Relaxed point defects in CoNiSi4 (P4/mmm)

Each is one defect in a periodic cell, named by the atoms that it adds and removes. Nearby atoms may have rearranged, and its site needn't be the most stable one. Unless it was free, the lattice is the bulk crystal's, which may come from another functional.

One interstitial H atom (Co8HNi8Si32), relaxed in r2SCAN with the lattice free:
49
Lattice="7.5385 -0.0427 5.3596 7.5385 -0.0427 -5.3596 -0.0427 7.5385 -5.3596" pbc="T T T"
Ni 9.392 5.639 -8.048
Si 7.553 1.86 -6.656
Si 5.64 3.742 -6.655
Si 9.347 3.775 -6.732
Si 3.746 5.636 -6.655
Si 7.501 5.632 -6.674
Si 11.265 5.575 -6.66
Si 5.635 7.498 -6.674
Si 13.166 7.462 -6.652
Co 7.562 -0.023 -5.345
H 10.189 2.604 -5.345
Co 11.216 3.631 -5.345
Co 3.75 3.747 -5.345
Co 7.524 3.759 -5.345
Co 11.273 7.453 -5.345
Si 7.553 1.86 -4.034
Si 5.64 3.742 -4.035
Si 9.347 3.775 -3.958
Si 3.746 5.636 -4.035
Si 7.501 5.632 -4.016
Si 11.265 5.575 -4.03
Si 5.635 7.498 -4.016
Si 13.166 7.462 -4.037
Ni 5.685 1.85 -2.688
Ni 1.901 1.897 -2.676
Ni 9.439 1.855 -2.654
Ni 13.152 5.567 -2.683
Ni 13.224 1.807 -2.642
Ni 5.614 5.61 -2.647
Ni 9.392 5.639 -2.642
Si 3.821 1.805 -1.372
Si 1.906 0.011 -1.297
Si 9.43 -0.038 -1.301
Si 7.547 1.845 -1.301
Si 11.318 1.816 -1.288
Si 5.621 3.723 -1.3
Si 9.4 3.733 -1.288
Si 7.508 5.624 -1.293
Co 3.806 -0.018 0.015
Co 7.546 -0.039 0.015
Co 7.5 3.731 0.015
Si 1.906 0.011 1.326
Si 9.43 -0.038 1.331
Si 7.547 1.845 1.331
Si 11.318 1.816 1.318
Si 5.621 3.723 1.33
Si 9.4 3.733 1.318
Si 7.508 5.624 1.322
Si 3.821 1.805 1.402

One interstitial He atom (Co12HeNi12Si48), relaxed in r2SCAN with the lattice free:
73
Lattice="7.4917 0 5.3744 7.4917 0 -5.3744 0 11.3529 0" pbc="T T T"
Si 7.492 1.917 -4.092
Si 7.492 5.676 -4.07
Si 7.492 9.436 -4.092
He 7.492 0 -2.687
Ni 5.617 1.9 -2.687
Ni 9.366 1.9 -2.687
Ni 5.622 5.676 -2.687
Ni 9.361 5.676 -2.687
Ni 5.617 9.453 -2.687
Ni 9.366 9.453 -2.687
Si 1.875 0 -1.335
Si 5.597 0 -1.308
Si 9.387 0 -1.308
Si 13.109 0 -1.335
Si 3.747 1.895 -1.308
Si 7.492 1.917 -1.283
Si 11.237 1.895 -1.308
Si 1.876 3.787 -1.331
Si 5.62 3.788 -1.326
Si 9.363 3.788 -1.326
Si 13.107 3.787 -1.331
Si 3.748 5.676 -1.309
Si 7.492 5.676 -1.304
Si 11.235 5.676 -1.309
Si 1.876 7.566 -1.331
Si 5.62 7.565 -1.326
Si 9.363 7.565 -1.326
Si 13.107 7.566 -1.331
Si 7.492 9.436 -1.283
Si 3.747 9.457 -1.308
Si 11.237 9.457 -1.308
Co 3.746 0 0
Co 7.492 0 0.017
Co 11.238 0 0
Co 3.746 3.786 0
Co 7.492 3.792 0.011
Co 11.238 3.786 0
Co 3.746 7.567 0
Co 7.492 7.561 0.011
Co 11.238 7.567 0
Si 1.895 0 1.308
Si 5.617 0 1.335
Si 9.366 0 1.335
Si 13.088 0 1.308
Si 3.745 1.895 1.308
Si 7.492 1.894 1.317
Si 11.239 1.895 1.308
Si 1.872 3.788 1.326
Si 5.615 3.787 1.331
Si 9.368 3.787 1.331
Si 13.112 3.788 1.326
Si 3.743 5.676 1.309
Si 7.492 5.676 1.319
Si 11.24 5.676 1.309
Si 1.872 7.565 1.326
Si 5.615 7.566 1.331
Si 9.368 7.566 1.331
Si 13.112 7.565 1.326
Si 3.745 9.457 1.308
Si 7.492 9.459 1.317
Si 11.239 9.457 1.308
Ni 5.615 1.895 2.687
Ni 9.369 1.895 2.687
Ni 5.613 5.676 2.687
Ni 9.37 5.676 2.687
Ni 5.615 9.458 2.687
Ni 9.369 9.458 2.687
Si 7.492 1.894 4.058
Si 7.492 5.676 4.056
Si 7.492 9.459 4.058
Co 7.492 0 5.358
Co 7.492 3.792 5.363
Co 7.492 7.561 5.363

One interstitial Zn atom (Co12Ni12Si48Zn), relaxed in r2SCAN with the lattice free:
73
Lattice="7.5393 0 5.3515 7.5394 0 -5.3515 0 11.4084 0" pbc="T T T"
Co 7.541 -0.001 -5.286
Si 7.541 2.027 -4.122
Si 7.541 5.703 -4.064
Si 7.541 9.379 -4.122
Zn 7.541 -0.001 -2.679
Ni 5.674 1.908 -2.679
Ni 9.409 1.908 -2.679
Ni 5.666 5.703 -2.679
Ni 9.417 5.703 -2.679
Ni 5.674 9.498 -2.679
Ni 9.409 9.498 -2.679
Si 1.872 -0.001 -1.319
Si 5.55 -0.001 -1.274
Si 9.533 -0.001 -1.274
Si 13.211 -0.001 -1.319
Si 3.769 1.91 -1.317
Si 11.314 1.91 -1.317
Si 1.894 3.806 -1.34
Si 5.655 3.817 -1.317
Si 9.427 3.817 -1.317
Si 3.774 5.703 -1.304
Si 7.541 5.703 -1.294
Si 11.309 5.703 -1.304
Si 1.894 7.6 -1.34
Si 5.655 7.589 -1.317
Si 9.427 7.589 -1.317
Si 3.769 9.497 -1.317
Si 11.314 9.497 -1.317
Si 7.541 2.027 -1.236
Si 7.541 9.379 -1.236
Co 7.541 -0.001 -0.072
Co 3.772 -0.001 -0.003
Co 11.311 -0.001 -0.003
Co 3.772 3.792 -0.003
Co 7.541 3.836 0.038
Co 11.311 3.792 -0.003
Co 3.772 7.615 -0.003
Co 7.541 7.57 0.038
Co 11.311 7.615 -0.003
Si 1.993 -0.001 1.268
Si 5.671 -0.001 1.313
Si 9.412 -0.001 1.313
Si 13.089 -0.001 1.268
Si 3.774 1.91 1.31
Si 7.541 1.895 1.306
Si 11.308 1.91 1.31
Si 1.888 3.817 1.31
Si 5.65 3.806 1.334
Si 9.433 3.806 1.334
Si 13.195 3.817 1.31
Si 3.77 5.703 1.297
Si 7.541 5.703 1.34
Si 11.313 5.703 1.297
Si 1.888 7.589 1.31
Si 5.65 7.6 1.334
Si 9.433 7.6 1.334
Si 13.195 7.589 1.31
Si 3.774 9.497 1.31
Si 7.541 9.512 1.306
Si 11.308 9.497 1.31
Ni 5.66 1.884 2.673
Ni 9.423 1.884 2.673
Ni 5.637 5.703 2.672
Ni 9.446 5.703 2.672
Ni 5.66 9.522 2.672
Ni 9.423 9.522 2.672
Si 7.541 1.895 4.039
Si 5.65 3.806 4.011
Si 7.541 5.703 4.005
Si 5.65 7.6 4.011
Si 7.541 9.512 4.039
Co 7.541 3.836 5.307
Co 7.541 7.57 5.307

One interstitial F atom (Co12FNi12Si48), relaxed in r2SCAN with the lattice free:
73
Lattice="7.4913 0 5.3829 7.4913 0 -5.3829 0 11.4709 0" pbc="T T T"
Si 7.487 1.827 -4.13
Si 7.462 5.78 -4.075
Si 7.485 9.55 -4.11
Si 5.646 11.452 -4.045
Ni 9.356 1.553 -2.699
Ni 5.627 1.903 -2.699
F 9.356 3.509 -2.699
Ni 5.616 5.722 -2.699
Ni 9.356 6.009 -2.699
Ni 5.652 9.542 -2.699
Ni 9.356 9.613 -2.699
Si 5.646 11.452 -1.353
Si 13.067 11.452 -1.353
Si 7.487 1.827 -1.267
Si 11.226 1.827 -1.267
Si 3.75 1.887 -1.323
Si 5.621 3.808 -1.348
Si 13.092 3.808 -1.348
Si 3.753 5.724 -1.326
Si 7.462 5.78 -1.322
Si 11.25 5.78 -1.322
Si 5.617 7.644 -1.347
Si 13.095 7.644 -1.347
Si 9.356 7.756 -1.295
Si 3.755 9.526 -1.35
Si 7.485 9.55 -1.288
Si 11.228 9.55 -1.288
Si 9.356 11.396 -1.223
Si 9.356 4.206 -1.055
Co 3.757 11.42 -0.079
Co 3.734 3.809 -0.01
Co 7.488 3.809 -0.005
Co 11.225 3.809 -0.005
Co 3.745 7.635 -0.031
Co 7.477 7.635 0.016
Co 11.236 7.635 0.016
Co 7.464 11.42 0.064
Co 11.249 11.42 0.064
Si 1.865 4.206 1.04
Si 1.865 11.396 1.208
Si 3.735 1.827 1.252
Si 7.471 1.887 1.308
Si 11.242 1.887 1.308
Si 5.601 3.808 1.333
Si 13.112 3.808 1.333
Si 7.469 5.724 1.311
Si 11.244 5.724 1.311
Si 3.759 5.78 1.308
Si 5.604 7.644 1.332
Si 9.356 7.607 1.336
Si 13.108 7.644 1.332
Si 1.865 7.756 1.28
Si 7.466 9.526 1.335
Si 11.247 9.526 1.335
Si 3.736 9.55 1.273
Si 5.576 11.452 1.338
Si 9.356 3.772 1.389
Si 9.356 11.422 1.365
Ni 5.594 1.903 2.684
Ni 9.356 1.868 2.684
Ni 5.605 5.722 2.684
Ni 9.356 5.701 2.684
Ni 5.57 9.542 2.684
Ni 9.356 9.495 2.684
Si 9.356 3.772 3.979
Si 9.356 7.607 4.032
Si 7.466 9.526 4.033
Si 9.356 11.422 4.003
Si 7.471 1.887 4.06
Si 7.469 5.724 4.057
Co 7.464 11.42 5.304
Co 7.488 3.809 5.373
Co 7.477 7.635 5.352

One interstitial Be atom (BeCo12Ni12Si48), relaxed in r2SCAN with the lattice free:
73
Lattice="7.5081 0 5.353 7.5081 0 -5.353 0 11.3654 0" pbc="T T T"
Si 7.519 1.891 -4.054
Si 7.509 5.683 -4.061
Si 7.509 9.465 -4.061
Ni 5.635 1.891 -2.684
Ni 9.389 1.891 -2.652
Ni 5.635 5.666 -2.684
Ni 9.389 5.704 -2.703
Ni 9.389 9.444 -2.703
Ni 5.635 9.482 -2.684
Si 7.449 1.891 -1.365
Si 11.33 1.891 -1.365
Si 9.389 3.859 -1.392
Si 9.389 11.289 -1.392
Si 3.752 1.891 -1.313
Si 1.881 3.785 -1.328
Si 5.642 3.787 -1.322
Si 13.136 3.787 -1.322
Si 3.761 5.683 -1.306
Si 7.51 5.68 -1.313
Si 11.268 5.68 -1.313
Si 1.881 7.574 -1.316
Si 5.632 7.574 -1.34
Si 9.389 7.574 -1.332
Si 3.761 9.465 -1.306
Si 7.51 9.468 -1.313
Si 11.268 9.468 -1.313
Si 1.881 11.363 -1.328
Si 5.642 11.361 -1.322
Si 13.136 11.361 -1.322
Co 3.762 0.003 -0.007
Co 7.56 0.035 -0.007
Co 11.218 0.035 -0.007
Be 9.389 1.891 -0.01
Co 7.56 3.748 -0.007
Co 11.218 3.748 -0.007
Co 3.762 3.78 -0.007
Co 3.765 7.574 -0.007
Co 7.509 7.574 -0.007
Co 11.269 7.574 -0.007
Si 3.752 1.891 1.299
Si 7.45 1.891 1.35
Si 11.328 1.891 1.35
Si 1.881 3.785 1.314
Si 5.643 3.787 1.308
Si 13.136 3.787 1.307
Si 3.761 5.683 1.292
Si 7.51 5.68 1.298
Si 11.268 5.68 1.298
Si 1.881 7.574 1.301
Si 5.632 7.574 1.325
Si 9.389 7.574 1.318
Si 13.146 7.574 1.325
Si 3.761 9.465 1.292
Si 7.51 9.468 1.298
Si 11.268 9.468 1.298
Si 1.881 11.363 1.314
Si 5.643 11.361 1.308
Si 13.136 11.361 1.307
Si 9.389 3.858 1.377
Si 9.389 11.29 1.377
Ni 9.389 1.891 2.638
Ni 5.636 1.891 2.669
Ni 5.635 5.666 2.669
Ni 9.389 5.704 2.689
Ni 9.389 9.444 2.689
Ni 5.635 9.482 2.669
Si 7.519 1.891 4.04
Si 7.509 5.683 4.047
Si 5.638 7.574 4.013
Si 7.509 9.465 4.047
Co 7.508 0.003 5.346
Co 7.508 3.78 5.346
Co 7.505 7.574 5.346

One interstitial N atom (Co12NNi12Si48), relaxed in r2SCAN with the lattice free:
73
Lattice="7.5354 0 5.4044 7.5354 0 -5.4044 0 11.3096 0" pbc="T T T"
Si 7.538 1.877 -4.355
Si 7.538 5.645 -4.097
Si 7.538 9.426 -4.099
N 7.538 1.819 -2.705
Ni 5.558 1.878 -2.705
Ni 9.517 1.878 -2.705
Ni 5.666 5.649 -2.705
Ni 9.409 5.649 -2.705
Ni 5.669 9.422 -2.705
Ni 9.406 9.422 -2.705
Si 3.77 1.878 -1.305
Si 11.305 1.878 -1.305
Si 1.902 3.777 -1.343
Si 5.632 3.781 -1.302
Si 9.443 3.781 -1.302
Si 13.173 3.777 -1.343
Si 7.538 5.645 -1.314
Si 3.78 5.654 -1.327
Si 11.295 5.654 -1.327
Si 1.889 7.533 -1.33
Si 5.66 7.535 -1.332
Si 9.415 7.535 -1.332
Si 13.186 7.533 -1.33
Si 3.781 9.412 -1.327
Si 7.538 9.426 -1.312
Si 11.294 9.412 -1.327
Si 1.903 11.29 -1.346
Si 5.631 11.285 -1.297
Si 9.444 11.285 -1.297
Si 13.172 11.29 -1.346
Si 7.538 1.877 -1.056
Co 3.77 3.782 -0.003
Co 7.538 3.767 0.037
Co 11.305 3.782 -0.003
Co 3.77 7.533 -0.003
Co 7.538 7.535 0.001
Co 11.305 7.533 -0.003
Co 3.77 11.284 -0.003
Co 7.538 11.3 0.045
Co 11.305 11.284 -0.003
Si 3.77 1.878 1.299
Si 11.305 1.878 1.299
Si 1.908 3.781 1.295
Si 5.638 3.777 1.337
Si 9.438 3.777 1.337
Si 13.167 3.781 1.295
Si 3.76 5.654 1.321
Si 7.538 5.663 1.334
Si 11.315 5.654 1.321
Si 1.88 7.535 1.325
Si 5.651 7.533 1.324
Si 9.425 7.533 1.324
Si 13.195 7.535 1.325
Si 3.759 9.412 1.321
Si 7.538 9.404 1.337
Si 11.316 9.412 1.321
Si 1.908 11.285 1.29
Si 5.636 11.29 1.34
Si 9.439 11.29 1.34
Si 13.167 11.285 1.29
Si 7.538 1.88 1.414
Ni 5.62 1.88 2.699
Ni 9.455 1.88 2.699
Ni 5.645 5.659 2.699
Ni 9.43 5.659 2.699
Ni 5.643 9.406 2.699
Ni 9.432 9.406 2.699
Si 7.538 1.88 3.984
Si 7.538 5.663 4.064
Si 7.538 9.404 4.061
Co 7.538 3.767 5.361
Co 7.538 7.535 5.397
Co 7.538 11.3 5.353

One interstitial B atom (BCo12Ni12Si48, net moment 0.8 μB), relaxed in r2SCAN with the lattice free:
73
Lattice="7.4862 0.0292 5.3541 7.4862 -0.0292 -5.3541 0 11.4472 0.0607" pbc="T T T"
Si 7.459 1.769 -4.072
Si 5.649 3.778 -4.003
Si 7.46 5.728 -3.986
Si 5.621 7.608 -3.963
Si 7.489 9.474 -4.011
Si 9.366 4.214 -3.726
Ni 5.621 1.877 -2.674
Ni 9.366 1.952 -2.742
Ni 5.613 5.677 -2.624
Ni 5.629 9.504 -2.629
Ni 9.366 9.57 -2.624
Ni 9.366 5.918 -2.508
Si 9.366 0.034 -1.361
Si 3.751 1.839 -1.325
Si 7.5 1.912 -1.313
Si 11.231 1.912 -1.313
Si 5.578 3.774 -1.286
Si 9.366 3.852 -1.257
Si 3.734 5.681 -1.255
Si 1.88 7.593 -1.291
Si 5.623 7.611 -1.28
Si 13.108 7.611 -1.28
Si 3.758 9.495 -1.256
Si 1.88 11.401 -1.28
Si 5.636 11.408 -1.289
Si 7.464 5.757 -1.218
Si 11.267 5.757 -1.218
Si 9.366 7.733 -1.207
Si 7.49 9.542 -1.246
Si 11.242 9.542 -1.246
Co 7.504 0.006 -0.025
Co 11.228 0.006 -0.025
Co 7.472 3.815 0.018
Co 11.259 3.815 0.018
Co 0.005 7.586 0.041
Co 3.754 7.586 0.041
Co 3.774 11.385 0.042
Co 0.115 3.738 0.055
Co 3.645 3.738 0.055
Co 7.48 7.652 0.077
Co 11.252 7.652 0.077
B 1.88 2.699 0.587
Si 3.787 1.798 1.282
Si 7.487 1.896 1.287
Si 11.245 1.896 1.287
Si 9.366 3.812 1.337
Si 7.489 5.724 1.343
Si 11.242 5.724 1.343
Si 3.756 9.504 1.343
Si 1.88 11.433 1.349
Si 5.596 3.807 1.351
Si 3.785 5.757 1.368
Si 5.625 7.638 1.391
Si 9.366 7.633 1.393
Si 1.88 7.708 1.37
Si 7.495 9.555 1.356
Si 11.236 9.555 1.356
Si 5.647 11.426 1.381
Si 9.366 11.435 1.372
Si 13.085 11.426 1.381
Ni 9.366 1.884 2.647
Ni 5.624 1.906 2.68
Ni 5.632 5.706 2.73
Ni 9.366 5.717 2.697
Ni 5.616 9.533 2.725
Ni 9.366 9.538 2.732
Si 9.366 3.783 3.945
Si 7.495 1.868 4.03
Si 5.668 3.803 4.068
Si 7.512 5.71 4.099
Si 7.488 9.524 4.098
Si 5.61 11.437 4.065
Co 7.471 11.414 5.396

One interstitial C atom (CCo12Ni12Si48, net moment 0.8 μB), relaxed in r2SCAN with the lattice free:
73
Lattice="7.4743 0 5.4339 7.4743 0 -5.4339 0 11.3552 0.0001" pbc="T T T"
Si 7.472 1.917 -4.185
Si 7.472 9.444 -4.185
Si 5.662 0.003 -4.08
Si 5.634 3.796 -4.093
Si 7.489 5.681 -4.133
Si 5.634 7.565 -4.093
C 9.351 0.003 -2.72
Ni 5.674 1.902 -2.72
Ni 9.351 1.949 -2.72
Ni 5.638 5.681 -2.72
Ni 9.351 5.681 -2.72
Ni 9.351 9.412 -2.72
Ni 5.674 9.459 -2.72
Si 5.662 0.003 -1.361
Si 13.04 0.003 -1.361
Si 3.775 1.917 -1.366
Si 1.877 3.803 -1.352
Si 1.877 7.558 -1.352
Si 3.775 9.444 -1.366
Si 7.472 1.917 -1.256
Si 11.229 1.917 -1.256
Si 5.634 3.796 -1.347
Si 9.351 3.792 -1.327
Si 13.068 3.796 -1.347
Si 3.753 5.681 -1.348
Si 7.489 5.681 -1.307
Si 11.213 5.681 -1.307
Si 5.634 7.565 -1.347
Si 9.351 7.569 -1.327
Si 13.068 7.565 -1.347
Si 7.472 9.444 -1.256
Si 11.229 9.444 -1.256
Si 9.351 0.003 -0.987
Co 3.765 0.003 -0.093
Co 3.749 3.802 -0.035
Co 7.478 3.802 0.028
Co 11.223 3.802 0.028
Co 3.749 7.559 -0.035
Co 7.478 7.559 0.028
Co 11.223 7.559 0.028
Co 7.463 0.003 0.087
Co 11.239 0.003 0.087
Si 1.877 0.003 0.981
Si 3.755 1.917 1.249
Si 3.755 9.444 1.249
Si 1.877 3.792 1.32
Si 5.593 3.796 1.341
Si 9.351 3.803 1.345
Si 3.739 5.681 1.301
Si 7.475 5.681 1.341
Si 11.227 5.681 1.341
Si 1.877 7.569 1.32
Si 5.593 7.565 1.341
Si 9.351 7.558 1.345
Si 5.566 0.003 1.354
Si 7.452 1.917 1.36
Si 11.25 1.917 1.36
Si 7.452 9.444 1.36
Si 11.25 9.444 1.36
Si 9.351 0.003 1.451
Ni 5.554 1.902 2.714
Ni 9.351 1.931 2.714
Ni 5.589 5.681 2.714
Ni 9.351 5.681 2.714
Ni 9.351 9.43 2.714
Ni 5.554 9.459 2.714
Si 9.351 0.003 3.977
Si 7.452 1.917 4.068
Si 7.475 5.681 4.086
Si 7.452 9.444 4.068
Co 7.463 0.003 5.341
Co 7.478 3.802 5.399
Co 7.478 7.559 5.399

One interstitial O atom (Co12Ni12OSi48), relaxed in r2SCAN with the lattice free:
73
Lattice="7.575 0 5.3817 7.575 0 -5.3817 0 11.3137 0" pbc="T T T"
Si 7.319 1.879 -4.273
Si 7.589 5.652 -4.065
Si 7.589 9.419 -4.065
Ni 5.445 1.879 -2.694
O 7.843 1.879 -2.694
Ni 9.729 1.879 -2.694
Ni 5.703 5.671 -2.694
Ni 9.475 5.659 -2.694
Ni 5.703 9.4 -2.694
Ni 9.475 9.412 -2.694
Si 3.72 1.879 -1.261
Si 11.44 1.879 -1.288
Si 1.901 3.776 -1.32
Si 5.654 3.788 -1.341
Si 9.529 3.779 -1.3
Si 13.261 3.779 -1.323
Si 3.797 5.668 -1.337
Si 7.589 5.652 -1.324
Si 11.365 5.653 -1.324
Si 1.897 7.536 -1.323
Si 5.695 7.536 -1.314
Si 9.473 7.536 -1.321
Si 13.261 7.536 -1.324
Si 3.797 9.403 -1.337
Si 7.589 9.419 -1.324
Si 11.365 9.418 -1.324
Si 1.901 11.295 -1.32
Si 5.654 11.283 -1.341
Si 9.529 11.292 -1.3
Si 13.261 11.292 -1.323
Si 7.319 1.879 -1.116
Co 0.007 0 0.001
Co 7.582 0 -0.008
Co 0.007 3.757 0.001
Co 3.81 3.792 -0.023
Co 7.582 3.757 -0.008
Co 11.385 3.792 0.017
Co 3.791 7.536 -0.004
Co 7.583 7.536 0.002
Co 11.366 7.536 -0.002
Co 3.81 11.279 -0.023
Co 11.385 11.279 0.017
Si 3.865 1.879 1.281
Si 11.295 1.879 1.255
Si 1.954 3.779 1.293
Si 5.686 3.779 1.317
Si 9.476 3.776 1.313
Si 13.229 3.788 1.334
Si 3.79 5.653 1.317
Si 7.575 5.655 1.32
Si 11.372 5.668 1.331
Si 1.898 7.536 1.314
Si 5.686 7.536 1.317
Si 9.472 7.536 1.316
Si 13.27 7.536 1.308
Si 3.79 9.418 1.317
Si 7.575 9.416 1.32
Si 11.372 9.403 1.331
Si 1.954 11.292 1.294
Si 5.686 11.292 1.317
Si 9.476 11.295 1.313
Si 13.229 11.284 1.334
Si 7.606 1.879 1.366
Ni 5.72 1.879 2.688
Ni 9.49 1.879 2.688
Ni 5.683 5.653 2.688
Ni 9.468 5.652 2.688
Ni 5.683 9.418 2.688
Ni 9.468 9.419 2.688
Si 7.606 1.879 4.009
Si 7.575 5.655 4.055
Si 7.575 9.416 4.055
Co 7.583 7.536 5.373
